Relaxed structures from a DFT study of CH2 adsorbed on Ir(211)

They can include metastable forms and reference structures, such as a clean host or a free molecule. Learned potentials proposed many of the starting structures, and made any amorphous part.

A slab (CH2Ir72), relaxed in rev-vdW-DF2 with the first 36 atoms held:
75
Lattice="10.5678 0 0 -2.1136 10.3543 0 0 0 25" pbc="T T F"
Ir 9.511 0.863 6
Ir 7.397 2.589 6
Ir 5.284 4.314 6
Ir 3.17 6.04 6
Ir 1.057 7.766 6
Ir -1.057 9.492 6
Ir 3.523 0 6.788
Ir 1.409 1.726 6.788
Ir -0.705 3.451 6.788
Ir 7.75 5.177 6.788
Ir 5.636 6.903 6.788
Ir 3.523 8.629 6.788
Ir 5.988 0.863 7.575
Ir 3.875 2.589 7.575
Ir 1.761 4.314 7.575
Ir -0.352 6.04 7.575
Ir 8.102 7.766 7.575
Ir 5.988 9.492 7.575
Ir 0 0 8.363
Ir 8.454 1.726 8.363
Ir 6.341 3.451 8.363
Ir 4.227 5.177 8.363
Ir 2.114 6.903 8.363
Ir 0 8.629 8.363
Ir 2.466 0.863 9.151
Ir 0.352 2.589 9.151
Ir 8.806 4.314 9.151
Ir 6.693 6.04 9.151
Ir 4.579 7.766 9.151
Ir 2.466 9.492 9.151
Ir 7.045 0 9.938
Ir 4.932 1.726 9.938
Ir 2.818 3.451 9.938
Ir 0.705 5.177 9.938
Ir -1.409 6.903 9.938
Ir 7.045 8.629 9.938
Ir 9.496 0.844 10.721
Ir 7.381 2.569 10.718
Ir 5.273 4.295 10.716
Ir 3.155 6.021 10.72
Ir 1.04 7.751 10.716
Ir -1.073 9.472 10.718
Ir 1.392 1.699 11.455
Ir 9.84 3.429 11.455
Ir 7.732 5.151 11.457
Ir 5.615 6.872 11.461
Ir 3.497 8.602 11.461
Ir 1.387 10.331 11.457
Ir 5.989 0.872 12.26
Ir 3.883 2.602 12.251
Ir 1.766 4.32 12.26
Ir -0.34 6.051 12.251
Ir 8.111 7.768 12.26
Ir 5.992 9.495 12.256
Ir 6.345 3.454 13.142
Ir 4.229 5.171 13.133
Ir 2.107 6.903 13.133
Ir 0.002 8.633 13.142
Ir 8.452 1.727 13.155
Ir -2.112 10.352 13.155
Ir 2.453 0.86 13.781
Ir 0.322 2.551 13.762
Ir 8.806 4.301 13.781
Ir 6.683 6.03 13.781
Ir 4.573 7.758 13.781
Ir 2.458 9.48 13.781
Ir 4.863 1.659 14.498
Ir 9.107 6.822 14.498
Ir 6.991 8.556 14.501
Ir 4.871 10.287 14.501
Ir 2.746 3.397 14.572
Ir 0.666 5.096 14.572
C 1.995 4.601 16.059
H 2.664 5.42 16.368
H 1.549 4.054 16.906

A slab (CH2Ir72), relaxed in rev-vdW-DF2 with the first 36 atoms held:
75
Lattice="10.5678 0 0 -2.1136 10.3543 0 0 0 25" pbc="T T F"
Ir 9.511 0.863 6
Ir 7.397 2.589 6
Ir 5.284 4.314 6
Ir 3.17 6.04 6
Ir 1.057 7.766 6
Ir -1.057 9.492 6
Ir 3.523 0 6.788
Ir 1.409 1.726 6.788
Ir -0.705 3.451 6.788
Ir 7.75 5.177 6.788
Ir 5.636 6.903 6.788
Ir 3.523 8.629 6.788
Ir 5.988 0.863 7.575
Ir 3.875 2.589 7.575
Ir 1.761 4.314 7.575
Ir -0.352 6.04 7.575
Ir 8.102 7.766 7.575
Ir 5.988 9.492 7.575
Ir 0 0 8.363
Ir 8.454 1.726 8.363
Ir 6.341 3.451 8.363
Ir 4.227 5.177 8.363
Ir 2.114 6.903 8.363
Ir 0 8.629 8.363
Ir 2.466 0.863 9.151
Ir 0.352 2.589 9.151
Ir 8.806 4.314 9.151
Ir 6.693 6.04 9.151
Ir 4.579 7.766 9.151
Ir 2.466 9.492 9.151
Ir 7.045 0 9.938
Ir 4.932 1.726 9.938
Ir 2.818 3.451 9.938
Ir 0.705 5.177 9.938
Ir -1.409 6.903 9.938
Ir 7.045 8.629 9.938
Ir 9.495 0.843 10.718
Ir 7.386 2.569 10.716
Ir 5.269 4.296 10.72
Ir 3.153 6.025 10.716
Ir 1.041 7.746 10.718
Ir -1.072 9.473 10.721
Ir 1.386 1.704 11.455
Ir 9.845 3.425 11.457
Ir 7.729 5.147 11.461
Ir 5.61 6.876 11.461
Ir 3.5 8.606 11.457
Ir 1.392 10.327 11.455
Ir 5.997 0.877 12.252
Ir 3.88 2.594 12.26
Ir 1.773 4.325 12.252
Ir -0.343 6.042 12.26
Ir 8.105 7.77 12.256
Ir 5.989 9.501 12.26
Ir 8.459 1.728 13.142
Ir 6.342 3.446 13.133
Ir 4.221 5.178 13.133
Ir 2.115 6.907 13.142
Ir 10.565 0.001 13.155
Ir 0.002 8.627 13.155
Ir 2.435 0.826 13.762
Ir 0.351 2.576 13.781
Ir 8.797 4.305 13.781
Ir 6.687 6.032 13.781
Ir 4.572 7.754 13.781
Ir 2.453 9.488 13.781
Ir 0.652 5.097 14.498
Ir 9.104 6.83 14.501
Ir 6.985 8.561 14.501
Ir 4.864 10.287 14.498
Ir 4.86 1.672 14.571
Ir 2.78 3.37 14.571
C 4.114 2.882 16.057
H 4.784 3.702 16.359
H 3.671 2.338 16.907

A slab (CH2Ir72), relaxed in rev-vdW-DF2 with the first 36 atoms held:
75
Lattice="10.5678 0 0 -2.1136 10.3543 0 0 0 25" pbc="T T F"
Ir 9.511 0.863 6
Ir 7.397 2.589 6
Ir 5.284 4.314 6
Ir 3.17 6.04 6
Ir 1.057 7.766 6
Ir -1.057 9.492 6
Ir 3.523 0 6.788
Ir 1.409 1.726 6.788
Ir -0.705 3.451 6.788
Ir 7.75 5.177 6.788
Ir 5.636 6.903 6.788
Ir 3.523 8.629 6.788
Ir 5.988 0.863 7.575
Ir 3.875 2.589 7.575
Ir 1.761 4.314 7.575
Ir -0.352 6.04 7.575
Ir 8.102 7.766 7.575
Ir 5.988 9.492 7.575
Ir 0 0 8.363
Ir 8.454 1.726 8.363
Ir 6.341 3.451 8.363
Ir 4.227 5.177 8.363
Ir 2.114 6.903 8.363
Ir 0 8.629 8.363
Ir 2.466 0.863 9.151
Ir 0.352 2.589 9.151
Ir 8.806 4.314 9.151
Ir 6.693 6.04 9.151
Ir 4.579 7.766 9.151
Ir 2.466 9.492 9.151
Ir 7.045 0 9.938
Ir 4.932 1.726 9.938
Ir 2.818 3.451 9.938
Ir 0.705 5.177 9.938
Ir -1.409 6.903 9.938
Ir 7.045 8.629 9.938
Ir 9.504 0.845 10.709
Ir 7.381 2.567 10.717
Ir 5.266 4.294 10.717
Ir 3.154 6.029 10.709
Ir 1.039 7.746 10.72
Ir -1.073 9.47 10.72
Ir 1.395 1.702 11.455
Ir 9.84 3.425 11.451
Ir 7.708 5.126 11.474
Ir 5.615 6.875 11.451
Ir 3.502 8.61 11.455
Ir 1.385 10.324 11.463
Ir 1.771 4.324 12.248
Ir 5.996 9.504 12.248
Ir 5.993 0.871 12.255
Ir 3.882 2.595 12.255
Ir -0.355 6.044 12.256
Ir 8.106 7.764 12.256
Ir 10.557 0 13.138
Ir 8.462 1.729 13.128
Ir 4.229 5.185 13.128
Ir 2.116 6.892 13.138
Ir 0.004 8.633 13.14
Ir 6.359 3.474 13.339
Ir 2.443 0.848 13.789
Ir 0.344 2.568 13.776
Ir 8.832 4.309 13.784
Ir 6.682 6.064 13.784
Ir 4.561 7.754 13.776
Ir 2.456 9.466 13.789
Ir 4.867 1.648 14.497
Ir 2.735 3.388 14.492
Ir 0.659 5.108 14.498
Ir 9.11 6.843 14.506
Ir 6.986 8.571 14.498
Ir 4.886 10.261 14.492
C 6.049 3.094 15.364
H 6.933 2.73 15.905
H 5.516 3.888 15.905
